Relaxed point defects in W4Se11In3 (P-3)

Each is one defect in a periodic cell, named by the atoms that it adds and removes. Nearby atoms may have rearranged, and its site needn't be the most stable one. Unless it was free, the lattice is the bulk crystal's, which may come from another functional.

One interstitial In atom (In19Se66W24, charge +1), relaxed in r2SCAN+rVV10:
109
Lattice="10.014 5.7816 0 0 11.5631 0 0 0 22.3071" pbc="T T T"
Se 1.656 0.962 1.442
Se 3.335 3.862 1.443
Se 6.682 3.862 1.438
Se 1.66 6.748 1.443
Se 8.332 6.743 1.442
Se 5.002 6.752 1.444
Se 3.334 9.622 1.437
Se 6.677 9.631 1.444
Se 9.997 9.644 1.437
Se 5.008 12.521 1.443
Se 8.345 12.527 1.444
Se 10.007 15.412 1.442
W 3.333 1.927 3.079
W 1.642 4.825 3.084
W 5.024 4.828 3.084
W 8.345 4.82 3.099
W 3.329 7.704 3.1
W 6.67 7.709 3.099
W 9.985 7.724 3.082
W 1.668 10.577 3.081
W 4.999 10.575 3.083
W 8.335 10.605 3.102
W 6.687 13.506 3.082
W 10.009 13.49 3.099
Se 1.626 0.947 4.7
Se 3.337 3.892 4.704
Se 1.658 6.741 4.749
Se 5.003 6.748 4.748
Se 8.337 6.745 4.748
Se 0.002 9.633 4.747
Se 6.672 9.633 4.749
Se 5.035 12.503 4.703
Se 8.339 12.535 4.748
Se 6.681 3.86 4.752
Se 3.333 9.626 4.752
Se 10.001 9.64 4.754
In 3.329 13.481 6.843
Se 5.555 5.76 8.506
Se 2.273 7.719 8.508
Se 8.939 7.724 8.506
Se 5.543 9.672 8.504
Se 8.895 11.538 8.501
Se 8.868 15.462 8.509
Se 2.22 3.869 8.785
Se 2.222 11.541 8.774
Se 5.575 13.502 8.775
In 0.006 7.727 9.802
In 6.68 7.72 9.826
In 6.717 3.953 9.999
In 9.911 5.799 9.983
In 3.398 5.877 9.985
In 3.405 9.554 10.003
In 9.916 9.645 9.994
In 6.728 11.486 9.973
In 3.337 13.486 10.189
In 0.003 7.711 12.571
In 6.678 7.705 12.625
In 6.683 11.526 12.746
In 6.67 3.871 12.767
In 3.358 5.779 12.753
In 9.981 5.79 12.754
In 3.372 9.606 12.775
In 9.986 9.621 12.765
In 3.329 13.468 12.901
Se 1.085 5.83 14.019
Se 1.088 9.596 14.019
Se 7.844 13.48 14.016
Se 1.077 1.922 14.147
Se 4.454 3.863 14.141
Se 7.754 5.827 14.092
Se 4.515 7.683 14.095
Se 7.757 9.582 14.097
Se 4.479 11.534 14.149
Se 1.685 4.803 17.37
Se 5.026 4.832 17.38
Se 0.01 7.706 17.358
Se 3.333 7.706 17.374
Se 6.686 7.706 17.366
Se 10.004 7.705 17.382
Se 1.686 10.608 17.37
Se 5.028 10.58 17.382
Se 8.362 10.609 17.374
Se 3.348 13.487 17.361
Se 6.672 13.487 17.369
Se 8.363 16.365 17.375
W 3.356 3.849 19.014
W 0.011 3.853 19.019
W 1.674 6.736 19.014
W 8.348 6.735 19.021
W 5.015 6.752 19.019
W 0.02 9.63 19.014
W 3.347 9.632 19.019
W 6.698 9.629 19.02
W 1.678 12.529 19.015
W 5.014 12.518 19.015
W 8.353 12.531 19.013
W 6.688 15.413 19.018
Se 0.005 1.923 20.664
Se 1.684 4.81 20.662
Se 5.019 4.82 20.663
Se 0.01 7.705 20.66
Se 3.339 7.705 20.663
Se 6.686 7.705 20.667
Se 1.681 10.602 20.663
Se 5.021 10.592 20.664
Se 8.36 10.605 20.663
Se 3.348 13.487 20.66
Se 6.68 13.486 20.662
Se 8.36 16.37 20.663

One interstitial In atom (In19Se66W24, charge -1), relaxed in r2SCAN+rVV10:
109
Lattice="10.014 5.7816 0 0 11.5631 0 0 0 22.3071" pbc="T T T"
Se 1.721 1.064 1.479
Se 0.056 3.963 1.48
Se 3.398 3.951 1.489
Se 6.739 3.973 1.464
Se 1.732 6.829 1.486
Se 5.061 6.84 1.492
Se 8.388 6.843 1.472
Se 0.064 9.73 1.485
Se 3.395 9.728 1.49
Se 6.735 9.73 1.487
Se 5.07 12.621 1.475
Se 8.426 12.621 1.467
W 0.031 2.035 3.11
W 3.395 2.025 3.13
W 1.726 4.908 3.142
W 5.072 4.91 3.138
W 8.404 4.92 3.128
W 0.069 7.801 3.134
W 3.388 7.794 3.134
W 6.732 7.805 3.139
W 1.724 10.701 3.135
W 5.07 10.69 3.134
W 8.402 10.703 3.135
W 6.767 13.612 3.09
Se 5.119 12.646 4.731
Se 1.696 1.078 4.76
Se 0.048 3.949 4.79
Se 3.405 3.944 4.795
Se 6.748 3.951 4.784
Se 1.725 6.83 4.795
Se 5.063 6.839 4.79
Se 8.401 6.838 4.782
Se 0.058 9.733 4.786
Se 3.392 9.729 4.785
Se 6.742 9.734 4.792
Se 8.405 12.639 4.775
In 3.518 11.945 7.049
Se 5.101 9.88 8.271
Se 8.582 7.748 8.364
Se 2.034 3.852 8.461
Se 5.403 5.817 8.466
Se 2.027 7.753 8.506
Se 8.709 11.595 8.469
Se 5.302 13.627 8.644
Se 8.65 15.469 8.614
Se 1.613 11.67 9.059
In 3.185 5.802 9.818
In 6.308 7.973 9.801
In 9.767 9.572 9.757
In 6.458 11.564 9.792
In 9.813 13.535 9.889
In 3.062 9.66 9.988
In 3.061 2.063 10.073
In 6.474 4.041 10.066
In 9.129 5.954 10.304
In 6.94 7.183 12.451
In 9.981 9.263 12.532
In 6.654 11.22 12.541
In 3.366 5.496 12.598
In 0.033 7.429 12.635
In 3.448 9.257 12.697
In 3.284 13.239 12.775
In 6.666 15.155 12.832
In 0.05 11.012 12.871
Se 1.099 5.418 13.896
Se 4.67 7.321 13.914
Se 7.753 9.288 13.885
Se 1.036 1.614 14.044
Se 4.472 11.29 13.992
Se 7.809 13.112 13.972
Se 4.388 3.602 14.112
Se 1.294 9.112 14.204
Se 7.806 5.43 14.267
Se 0.055 1.952 17.372
Se 1.749 4.835 17.36
Se 5.089 4.854 17.363
Se 0.065 7.732 17.359
Se 3.404 7.736 17.356
Se 6.75 7.729 17.356
Se 1.74 10.636 17.365
Se 5.089 10.615 17.368
Se 8.418 10.633 17.354
Se 3.405 13.51 17.354
Se 6.737 13.523 17.367
Se 8.434 16.39 17.398
W 0.071 3.884 19.01
W 3.418 3.877 19.005
W 1.74 6.767 19.005
W 5.078 6.777 19.01
W 8.412 6.767 19.024
W 0.086 9.653 19.025
W 3.41 9.662 19.01
W 6.757 9.656 19.01
W 5.075 12.549 19.011
W 1.738 12.558 19.015
W 8.413 12.554 19.011
W 6.748 15.444 19.023
Se 0.068 1.959 20.664
Se 1.747 4.841 20.654
Se 5.075 4.85 20.66
Se 0.074 7.725 20.662
Se 3.404 7.736 20.656
Se 6.743 7.736 20.664
Se 1.749 10.631 20.665
Se 5.083 10.621 20.657
Se 8.418 10.628 20.659
Se 3.41 13.518 20.658
Se 6.742 13.513 20.663
Se 8.423 16.401 20.673

One interstitial In atom (In19Se66W24, charge -3), relaxed in r2SCAN+rVV10:
109
Lattice="10.014 5.7816 0 0 11.5631 0 0 0 22.3071" pbc="T T T"
Se 6.589 9.635 1.547
Se 4.9 12.528 1.546
Se 8.256 12.543 1.534
Se 1.576 0.971 1.567
Se 3.25 3.86 1.569
Se 6.582 3.876 1.551
Se 1.582 6.746 1.562
Se 8.26 6.747 1.561
Se 4.91 6.752 1.564
Se 3.245 9.639 1.559
Se 9.939 9.637 1.554
Se 9.929 15.425 1.558
W 3.245 1.932 3.216
W 1.579 4.824 3.218
W 4.916 4.828 3.217
W 8.256 4.819 3.209
W 3.242 7.718 3.215
W 6.587 7.708 3.205
W 9.92 7.717 3.217
W 1.578 10.604 3.212
W 4.917 10.603 3.202
W 8.265 10.612 3.181
W 6.567 13.504 3.176
W 9.924 13.497 3.203
Se 6.61 9.644 4.831
Se 8.227 12.546 4.81
Se 1.574 0.971 4.872
Se 3.252 3.861 4.874
Se 6.588 3.854 4.861
Se 8.251 6.742 4.866
Se 1.57 6.753 4.874
Se 4.914 6.759 4.871
Se 3.251 9.648 4.868
Se 9.917 9.65 4.867
Se 4.921 12.523 4.856
Se 9.926 15.416 4.87
Se 5.226 10.083 7.674
Se 9.149 12.058 7.744
Se 8.913 8.012 8.24
Se 5.185 14.205 8.18
Se 2.07 4.273 8.542
Se 2.266 8.11 8.546
Se 5.581 6.217 8.632
Se 1.919 11.985 8.626
In 6.646 12.114 8.623
Se 8.798 15.813 8.618
In 6.609 8.49 9.514
In 9.659 10.136 9.686
In 3.477 10.172 9.653
In 9.915 13.717 9.659
In 3.143 2.296 9.924
In 6.558 4.128 9.914
In 3.299 6.13 9.879
In 9.66 6.328 10.168
In 7.182 10.878 10.977
In 7.359 7.391 12.33
In 0.438 3.362 12.446
In 0.056 7.397 12.407
In 3.866 9.665 12.388
In 3.511 5.805 12.613
In 3.581 13.34 12.664
In 6.824 15.205 12.682
In 0.301 11.269 12.794
In 7.045 11.097 13.631
Se 4.98 7.675 13.672
Se 1.576 9.189 13.67
Se 1.232 5.572 13.846
Se 4.56 3.818 13.99
Se 8.03 5.455 14.099
Se 1.48 1.555 14.234
Se 8.109 13.439 14.172
Se 8.412 9.034 14.335
Se 4.544 11.457 14.272
Se 1.679 4.769 17.366
Se 5.018 4.79 17.38
Se 0.009 7.669 17.368
Se 3.341 7.667 17.363
Se 6.681 7.666 17.367
Se 10.011 7.665 17.369
Se 5.023 10.544 17.398
Se 1.674 10.565 17.361
Se 8.347 10.576 17.379
Se 3.347 13.447 17.369
Se 6.666 13.45 17.383
Se 8.355 16.328 17.39
W 0.004 3.814 19.019
W 3.346 3.813 19.024
W 1.675 6.701 19.02
W 5.012 6.712 19.03
W 8.347 6.702 19.027
W 0.014 9.594 19.031
W 3.338 9.592 19.024
W 6.692 9.588 19.036
W 1.673 12.488 19.021
W 5.008 12.481 19.036
W 8.35 12.497 19.032
W 6.678 15.379 19.035
Se 0.002 1.89 20.672
Se 1.673 4.775 20.671
Se 5.007 4.783 20.68
Se 0.011 7.668 20.677
Se 3.335 7.669 20.675
Se 6.682 7.664 20.683
Se 5.01 10.55 20.681
Se 1.676 10.565 20.676
Se 8.356 10.565 20.679
Se 3.336 13.452 20.677
Se 6.675 13.452 20.684
Se 8.353 16.339 20.681

One interstitial In atom (In19Se66W24, charge -2, atomic moments summing to 0.5 μB), relaxed in r2SCAN+rVV10:
109
Lattice="10.014 5.7816 0 0 11.5631 0 0 0 22.3071" pbc="T T T"
Se 6.598 3.867 1.548
Se 6.607 9.629 1.541
Se 9.957 9.632 1.546
Se 4.921 12.521 1.546
Se 8.273 12.538 1.534
Se 1.595 0.965 1.558
Se 3.268 3.854 1.562
Se 1.601 6.741 1.557
Se 4.927 6.744 1.559
Se 8.275 6.74 1.551
Se 3.264 9.631 1.554
Se 9.948 15.418 1.551
W 3.263 1.927 3.21
W 1.598 4.817 3.211
W 4.933 4.821 3.213
W 8.276 4.813 3.201
W 3.262 7.711 3.212
W 6.604 7.7 3.198
W 9.936 7.71 3.205
W 1.597 10.6 3.204
W 4.936 10.593 3.197
W 8.286 10.605 3.176
W 6.589 13.498 3.179
W 9.944 13.492 3.198
Se 6.633 9.637 4.82
Se 4.937 12.514 4.848
Se 8.252 12.54 4.812
Se 1.589 0.966 4.859
Se 3.267 3.853 4.868
Se 6.61 3.852 4.853
Se 1.591 6.744 4.866
Se 8.27 6.735 4.856
Se 4.934 6.752 4.867
Se 3.267 9.641 4.862
Se 9.937 9.639 4.856
Se 9.948 15.413 4.858
Se 5.345 9.896 7.707
Se 9.192 11.828 7.8
Se 5.278 14.196 8.057
Se 8.986 7.898 8.286
Se 2.271 8.031 8.539
Se 2.141 11.865 8.483
In 6.65 12.047 8.516
Se 8.85 15.654 8.494
Se 2.081 4.208 8.606
Se 5.637 6.212 8.69
In 6.754 8.438 9.649
In 3.577 10.03 9.649
In 9.922 13.574 9.639
In 3.313 2.215 9.793
In 9.685 9.973 9.801
In 6.631 4.081 9.852
In 3.336 6.088 9.895
In 9.908 6.083 9.92
In 7.119 11.01 10.961
In 0.003 7.451 12.421
In 3.822 9.683 12.42
In 7.26 7.537 12.46
In 0.171 3.51 12.606
In 3.48 5.837 12.629
In 0.228 11.353 12.642
In 3.576 13.415 12.569
In 6.812 15.262 12.64
Se 1.486 9.302 13.607
In 6.974 11.239 13.622
Se 4.879 7.714 13.768
Se 1.197 5.644 13.874
Se 4.556 3.844 13.957
Se 8.039 5.522 14.042
Se 1.416 1.645 14.054
Se 4.454 11.548 14.224
Se 8.076 13.542 14.196
Se 8.249 9.17 14.477
Se 1.654 4.785 17.391
Se 4.992 4.803 17.398
Se 3.314 7.68 17.384
Se 6.654 7.681 17.391
Se 9.988 7.683 17.391
Se 1.65 10.578 17.379
Se 4.999 10.56 17.41
Se 8.325 10.602 17.415
Se 3.322 13.464 17.387
Se 6.645 13.465 17.406
Se 9.998 13.465 17.393
Se 8.328 16.344 17.406
W 3.322 3.827 19.044
W 1.651 6.716 19.043
W 4.986 6.724 19.049
W 8.323 6.718 19.044
W 3.315 9.608 19.04
W 9.994 9.612 19.043
W 1.65 12.502 19.039
W 10.003 15.392 19.047
W 6.666 9.605 19.055
W 4.983 12.496 19.051
W 8.326 12.517 19.062
W 6.653 15.394 19.053
Se 1.651 4.789 20.692
Se 4.984 4.797 20.699
Se 3.313 7.685 20.694
Se 6.659 7.679 20.7
Se 9.993 7.684 20.691
Se 1.653 10.58 20.692
Se 4.985 10.566 20.697
Se 8.331 10.58 20.703
Se 3.313 13.465 20.694
Se 6.646 13.469 20.705
Se 10.004 13.47 20.701
Se 8.329 16.355 20.698

One interstitial W atom (In18Se66W25, charge +2), loosely relaxed in r2SCAN+rVV10:
109
Lattice="10.014 5.7816 0 0 11.5631 0 0 0 22.3071" pbc="T T T"
Se 1.67 0.987 1.726
Se 3.35 3.846 1.726
Se 0.007 3.874 1.678
Se 1.663 6.73 1.69
Se 8.344 6.738 1.671
Se 4.994 6.751 1.673
Se 0.018 9.646 1.691
Se 3.32 9.641 1.679
Se 6.679 9.648 1.669
Se 4.986 12.528 1.723
Se 8.323 12.549 1.69
Se 6.682 15.411 1.683
W 5.044 4.83 3.345
W 3.324 7.717 3.336
W 6.673 7.714 3.312
W 9.981 7.751 3.34
W 4.988 10.567 3.34
W 8.348 10.613 3.335
W 10.01 13.495 3.332
W 8.347 16.376 3.338
W 3.336 1.932 3.393
W 1.656 4.801 3.363
W 1.691 10.607 3.365
W 6.654 13.516 3.366
Se 1.602 1.01 5.022
Se 3.395 3.894 5.027
Se 6.691 3.87 5.016
Se 1.654 6.745 4.984
Se 8.317 6.739 4.969
Se 5.009 6.78 4.968
Se 0.012 9.631 4.985
Se 3.337 9.62 5.014
Se 6.696 9.624 4.966
Se 9.991 9.654 5.012
Se 5.003 12.457 5.026
Se 8.343 12.545 4.982
W 3.332 13.484 6.63
Se 5.581 5.773 8.197
Se 8.869 7.74 8.2
Se 5.569 9.605 8.204
Se 2.434 11.606 8.19
Se 2.199 3.619 8.27
Se 2.244 7.674 8.33
Se 8.896 11.59 8.296
Se 5.388 13.612 8.259
Se 8.932 15.435 8.332
In 0.086 0.107 9.553
In 3.387 5.669 9.587
In 6.67 7.693 9.614
In 6.594 11.574 9.561
In 6.682 3.943 9.671
In 0.015 7.713 9.694
In 3.429 9.587 9.673
In 9.921 9.608 9.662
In 3.328 13.436 9.984
In 0.008 3.851 12.449
In 3.33 5.702 12.397
In 6.672 7.698 12.385
In 0.046 11.578 12.366
In 6.647 11.603 12.375
In 0 7.706 12.451
In 3.344 9.632 12.464
In 6.667 15.403 12.457
In 3.334 13.46 12.765
Se 7.828 5.793 13.725
Se 4.45 7.649 13.734
Se 7.751 9.655 13.722
Se 1.127 5.779 13.79
Se 1.105 9.657 13.778
Se 7.784 13.476 13.793
Se 1.026 1.924 13.887
Se 4.484 3.894 13.9
Se 4.516 11.482 13.897
Se 1.677 4.812 17.421
Se 5.016 4.825 17.425
Se 0.005 7.708 17.413
Se 3.339 7.708 17.42
Se 6.681 7.708 17.417
Se 10.01 7.708 17.426
Se 1.677 10.604 17.42
Se 5.016 10.591 17.427
Se 8.352 10.602 17.419
Se 3.343 13.489 17.414
Se 6.675 13.49 17.42
Se 8.352 16.376 17.42
W 0.006 3.854 19.073
W 3.347 3.852 19.07
W 1.673 6.742 19.069
W 5.012 6.749 19.073
W 8.347 6.741 19.073
W 0.009 9.634 19.069
W 3.343 9.634 19.073
W 6.687 9.633 19.073
W 1.674 12.528 19.07
W 5.011 12.524 19.07
W 8.35 12.528 19.069
W 6.683 15.416 19.072
Se 0.004 1.926 20.723
Se 1.677 4.815 20.721
Se 5.013 4.819 20.723
Se 0.006 7.708 20.72
Se 3.339 7.708 20.723
Se 6.681 7.707 20.725
Se 1.674 10.602 20.722
Se 5.014 10.597 20.723
Se 8.353 10.602 20.723
Se 3.343 13.489 20.721
Se 6.679 13.488 20.722
Se 8.353 16.376 20.722

One interstitial W atom (In18Se66W25, charge +4), loosely relaxed in r2SCAN+rVV10:
109
Lattice="10.014 5.7816 0 0 11.5631 0 0 0 22.3071" pbc="T T T"
Se 1.664 0.985 1.635
Se 3.341 3.852 1.631
Se 6.663 3.855 1.615
Se 1.65 6.747 1.631
Se 8.32 6.746 1.625
Se 4.997 6.765 1.632
Se 0.008 9.634 1.638
Se 3.336 9.643 1.618
Se 6.667 9.636 1.63
Se 10.002 9.656 1.611
Se 4.995 12.537 1.631
Se 8.345 12.541 1.632
W 3.337 1.936 3.29
W 1.66 4.811 3.276
W 5.008 4.832 3.276
W 8.328 4.809 3.26
W 3.315 7.725 3.279
W 6.662 7.716 3.291
W 9.983 7.737 3.254
W 1.684 10.615 3.27
W 4.994 10.607 3.278
W 8.338 10.608 3.277
W 6.668 13.503 3.279
W 10.008 13.49 3.294
Se 1.581 0.991 4.944
Se 3.349 3.868 4.922
Se 6.67 3.86 4.934
Se 1.661 6.729 4.926
Se 8.379 6.699 4.942
Se 4.984 6.763 4.922
Se 3.336 9.646 4.936
Se 6.674 9.649 4.926
Se 9.999 9.644 4.93
Se 0.015 9.709 4.945
Se 5.004 12.525 4.931
Se 8.328 12.536 4.929
W 0.065 11.561 6.955
Se 2.227 3.869 8.249
Se 5.539 5.776 8.241
Se 2.29 7.69 8.235
Se 9.083 7.618 8.278
Se 2.118 11.425 8.298
Se 8.886 15.584 8.252
Se 5.588 9.651 8.353
Se 8.911 11.583 8.361
Se 5.579 13.49 8.353
In 3.299 1.96 9.637
In 6.675 7.639 9.648
In 0.094 7.783 9.625
In 0.106 3.937 9.737
In 6.594 3.922 9.723
In 3.342 5.774 9.681
In 3.382 9.483 9.769
In 6.691 11.576 9.753
In 10.006 17.289 10.084
In 3.319 13.431 12.441
In 10.012 13.49 12.429
In 3.345 5.754 12.47
In 6.706 7.698 12.455
In 10.001 9.601 12.529
In 6.689 11.556 12.521
In 6.685 15.399 12.518
In 3.361 9.61 12.56
In 0 11.516 12.911
Se 4.427 3.798 13.801
Se 1.107 5.789 13.802
Se 4.496 7.653 13.841
Se 7.831 13.491 13.848
Se 1.176 1.972 13.941
Se 7.779 9.603 13.864
Se 4.45 11.573 13.862
Se 7.682 5.791 13.952
Se 1.164 9.501 13.96
Se 3.338 1.927 17.406
Se 1.672 4.812 17.411
Se 5.011 4.823 17.41
Se 0.001 7.709 17.406
Se 3.332 7.708 17.412
Se 6.677 7.708 17.407
Se 10.007 7.709 17.416
Se 1.673 10.606 17.416
Se 5.011 10.593 17.413
Se 8.348 10.605 17.413
Se 6.67 13.49 17.412
Se 8.35 16.375 17.417
W 1.671 0.968 19.06
W 0.002 3.854 19.061
W 3.345 3.852 19.057
W 1.669 6.741 19.058
W 5.008 6.747 19.058
W 8.344 6.741 19.061
W 0.008 9.633 19.061
W 3.341 9.634 19.061
W 6.683 9.634 19.059
W 5.007 12.523 19.058
W 8.346 12.53 19.059
W 6.677 15.417 19.06
Se 3.34 1.928 20.703
Se 1.672 4.815 20.703
Se 5.008 4.821 20.703
Se 0.001 7.707 20.703
Se 3.336 7.707 20.704
Se 6.675 7.708 20.703
Se 10.011 7.709 20.705
Se 1.672 10.603 20.705
Se 5.01 10.597 20.704
Se 8.347 10.603 20.704
Se 6.673 13.49 20.703
Se 8.347 16.377 20.705

One interstitial W atom (In18Se66W25, charge -2), relaxed in r2SCAN+rVV10:
109
Lattice="10.014 5.7816 0 0 11.5631 0 0 0 22.3071" pbc="T T T"
Se 1.619 0.975 1.511
Se 3.293 3.872 1.521
Se 6.63 3.872 1.507
Se 1.623 6.747 1.532
Se 4.963 6.76 1.531
Se 8.301 6.758 1.52
Se 3.294 9.628 1.511
Se 6.656 9.635 1.523
Se 9.969 9.651 1.536
Se 4.96 12.526 1.499
Se 8.303 12.534 1.531
Se 9.979 15.421 1.516
W 4.97 10.584 3.143
W 3.288 1.936 3.152
W 1.626 4.826 3.185
W 4.966 4.831 3.17
W 8.305 4.83 3.156
W 3.288 7.714 3.181
W 6.636 7.714 3.181
W 9.969 7.714 3.172
W 1.639 10.613 3.159
W 8.3 10.61 3.19
W 6.618 13.511 3.154
W 9.974 13.5 3.177
Se 1.63 0.973 4.821
Se 3.306 3.854 4.825
Se 6.64 3.871 4.809
Se 1.621 6.75 4.843
Se 8.305 6.742 4.83
Se 4.962 6.753 4.833
Se 3.301 9.647 4.824
Se 6.632 9.642 4.836
Se 9.975 9.633 4.832
Se 4.949 12.504 4.765
Se 8.275 12.574 4.827
Se 9.988 15.437 4.801
Se 5.67 13.629 7.432
Se 9.119 11.269 7.76
W 7.906 13.357 8.08
Se 9.08 15.517 8.058
Se 2.422 3.721 8.543
Se 5.713 5.636 8.638
Se 9.019 7.611 8.602
Se 2.32 11.533 8.649
Se 2.133 7.63 8.706
Se 5.624 9.696 8.701
In 0.097 3.933 9.737
In 3.863 13.388 9.823
In 3.424 5.698 9.901
In 6.763 7.678 9.896
In 6.729 15.068 9.939
In 3.351 9.56 9.986
In 0.058 11.405 9.985
In 6.637 11.87 10
In 9.793 13.381 10.049
In 3.142 1.994 12.553
In 0.009 3.92 12.584
In 3.406 5.765 12.683
In 6.704 7.722 12.657
In 6.701 15.412 12.724
In 0.016 0.029 12.793
In 0.063 7.793 12.781
In 3.358 9.674 12.759
In 6.658 11.632 12.754
Se 4.443 3.808 14.042
Se 1.16 5.791 14.034
Se 7.806 9.652 14.015
Se 4.384 11.688 14.044
Se 1.009 2.029 14.136
Se 7.766 5.825 14.098
Se 4.505 7.714 14.065
Se 1.154 9.687 14.189
Se 7.847 13.52 14.154
Se 3.327 1.931 17.395
Se 1.668 4.809 17.404
Se 5.005 4.832 17.401
Se 3.316 7.712 17.403
Se 6.67 7.712 17.392
Se 9.992 7.709 17.41
Se 1.669 10.621 17.416
Se 5.005 10.592 17.402
Se 8.343 10.614 17.4
Se 6.65 13.492 17.405
Se 10.008 13.495 17.392
Se 8.346 16.373 17.408
W 4.997 6.755 19.049
W 6.676 9.638 19.049
W 8.335 12.537 19.048
W 1.659 0.977 19.06
W 3.339 3.856 19.051
W 6.667 3.856 19.052
W 1.658 6.743 19.051
W 8.333 6.743 19.056
W 0.002 9.636 19.054
W 3.333 9.638 19.055
W 10.006 9.638 19.053
W 4.993 12.524 19.052
Se 3.332 1.934 20.703
Se 1.664 4.816 20.699
Se 5.002 4.827 20.699
Se 8.339 4.814 20.701
Se 3.325 7.709 20.701
Se 6.666 7.713 20.699
Se 9.997 7.714 20.706
Se 1.665 10.607 20.705
Se 5.004 10.597 20.701
Se 8.339 10.61 20.698
Se 6.663 13.492 20.699
Se 10.005 13.491 20.699

One interstitial W atom (In18Se66W25, charge -4), loosely relaxed in r2SCAN+rVV10:
109
Lattice="10.014 5.7816 0 0 11.5631 0 0 0 22.3071" pbc="T T T"
Se 0.157 9.684 1.548
Se 0.131 3.877 1.585
Se 3.467 3.863 1.565
Se 8.488 6.738 1.6
Se 1.82 6.751 1.558
Se 5.163 6.765 1.57
Se 6.828 9.63 1.567
Se 3.493 9.671 1.579
Se 1.834 12.559 1.594
Se 5.204 12.557 1.667
Se 8.446 12.576 1.65
Se 6.813 15.384 1.654
W 0.145 1.948 3.229
W 1.816 4.831 3.232
W 5.091 4.836 3.217
W 3.482 7.727 3.205
W 6.819 7.726 3.24
W 0.192 7.786 3.194
W 1.811 10.624 3.229
W 5.197 10.572 3.238
W 8.446 10.583 3.235
W 3.495 13.561 3.253
W 8.528 16.353 3.251
W 6.821 13.516 3.387
Se 0.139 3.867 4.883
Se 3.477 3.892 4.92
Se 8.501 6.746 4.885
Se 1.827 6.767 4.859
Se 5.132 6.775 4.87
Se 3.48 9.641 4.874
Se 6.826 9.632 4.926
Se 0.181 9.651 4.903
Se 8.646 12.517 4.936
Se 1.812 12.559 4.882
Se 6.77 3.971 4.99
Se 5.08 12.486 5.011
W 6.904 13.48 6.381
Se 8.464 14.96 7.729
Se 7.951 11.605 7.787
Se 1.898 3.898 8.418
Se 5.397 5.89 8.447
Se 1.897 7.595 8.437
Se 5.283 13.801 8.423
Se 8.652 8.049 8.61
Se 4.957 9.765 8.565
Se 1.577 11.473 8.566
In 9.481 13.134 9.523
In 2.852 1.883 9.722
In 6.96 4.173 9.78
In 3.165 5.733 9.772
In 6.355 7.922 9.79
In 6.245 11.732 9.767
In 2.739 9.561 9.926
In 9.315 5.868 10.013
In 9.706 10.104 9.977
In 9.837 13.477 12.369
In 6.693 11.399 12.502
In 3.157 13.368 12.544
In 6.543 15.328 12.513
In 3.16 5.668 12.563
In 6.57 7.634 12.555
In 0.09 3.518 12.677
In 3.064 9.496 12.684
In 0.035 0.062 12.757
Se 4.394 11.429 13.827
Se 4.306 3.738 13.905
Se 0.923 5.782 13.874
Se 4.336 7.579 13.931
Se 7.67 13.383 13.893
Se 7.637 5.718 13.957
Se 7.734 9.505 13.971
Se 0.88 9.487 14.089
Se 1.258 1.802 14.376
Se 0.075 1.929 17.398
Se 1.769 4.811 17.371
Se 5.109 4.828 17.372
Se 0.094 7.71 17.369
Se 3.422 7.714 17.381
Se 6.772 7.71 17.371
Se 1.77 10.615 17.374
Se 5.111 10.596 17.376
Se 8.447 10.609 17.38
Se 3.435 13.489 17.369
Se 6.764 13.492 17.375
Se 8.45 16.377 17.379
W 0.1 3.859 19.037
W 3.441 3.854 19.025
W 1.761 6.742 19.029
W 8.432 6.741 19.041
W 5.103 6.752 19.028
W 0.106 9.636 19.029
W 3.437 9.642 19.031
W 6.777 9.635 19.031
W 1.764 12.534 19.032
W 5.106 12.527 19.031
W 8.439 12.536 19.03
W 6.775 15.415 19.028
Se 0.092 1.929 20.691
Se 1.774 4.817 20.682
Se 5.107 4.821 20.68
Se 0.097 7.71 20.685
Se 3.43 7.713 20.681
Se 6.768 7.711 20.687
Se 1.77 10.607 20.684
Se 5.108 10.601 20.685
Se 8.442 10.608 20.685
Se 3.438 13.494 20.682
Se 6.77 13.493 20.686
Se 8.444 16.373 20.686
